Relaxed point defects in RbCB4N3 (Cmcm)

Each is one defect in a periodic cell, named by the atoms that it adds and removes. Nearby atoms may have rearranged, and its site needn't be the most stable one. Unless it was free, the lattice is the bulk crystal's, which may come from another functional.

One N vacancy (B32C8N23Rb8, net moment 1 μB), relaxed in r2SCAN:
71
Lattice="5.1219 -8.8664 0 0 -17.7329 0 0 0 -11.354" pbc="T T T"
N 3.873 -22.826 -8.516
B 3.94 -21.349 -8.516
C 2.631 -20.617 -8.516
B 2.565 -19.135 -8.516
N 1.284 -18.41 -8.516
N 3.847 -18.412 -8.516
B 1.291 -16.933 -8.516
B 3.835 -16.918 -8.516
C 0 -16.205 -8.516
N 2.557 -16.187 -8.516
B 0 -14.728 -8.516
B 2.55 -14.708 -8.516
N 1.249 -13.96 -8.516
N 3.829 -13.959 -8.516
B 1.182 -12.483 -8.516
B 3.818 -12.486 -8.516
C 2.491 -11.75 -8.516
B 0 -10.265 -8.516
B 2.557 -10.268 -8.516
N 1.275 -9.546 -8.516
N 3.838 -9.543 -8.516
B 1.287 -8.051 -8.516
B 3.831 -8.066 -8.516
C 0 -7.313 -8.516
N 2.565 -7.321 -8.516
B 0 -5.826 -8.516
B 2.572 -5.842 -8.516
N 1.292 -5.093 -8.516
B 1.303 -3.62 -8.516
N 0 -2.892 -8.516
B 0 -1.422 -8.516
Rb 2.641 -22.135 -5.67
Rb 2.481 -13.268 -5.67
Rb 0 -8.92 -5.67
Rb 0 -0.007 -5.664
B 3.85 -22.984 -2.839
N 3.842 -21.507 -2.839
B 2.56 -20.758 -2.839
N 2.561 -19.286 -2.839
B 1.289 -18.551 -2.839
B 3.833 -18.551 -2.839
N 1.28 -17.074 -2.839
N 3.841 -17.074 -2.839
B 0 -16.325 -2.839
B 2.561 -16.337 -2.839
N 0 -14.853 -2.839
C 2.561 -14.853 -2.839
B 1.272 -14.118 -2.839
B 3.851 -14.118 -2.839
N 1.28 -12.641 -2.839
N 3.841 -12.641 -2.839
B 0 -11.904 -2.839
B 2.562 -11.892 -2.839
C 0 -10.42 -2.839
N 2.561 -10.42 -2.839
B 1.289 -9.684 -2.839
B 3.832 -9.685 -2.839
N 1.281 -8.208 -2.839
N 3.841 -8.208 -2.839
B 0 -7.458 -2.839
B 2.56 -7.471 -2.839
N 0 -5.986 -2.839
C 2.561 -5.987 -2.839
B 1.271 -5.251 -2.839
N 1.281 -3.774 -2.839
B 0 -3.039 -2.839
C 0 -1.554 -2.839
Rb 2.641 -22.135 -0.007
Rb 2.481 -13.268 -0.007
Rb 0 -8.92 -0.007
Rb 0 -0.007 -0.013
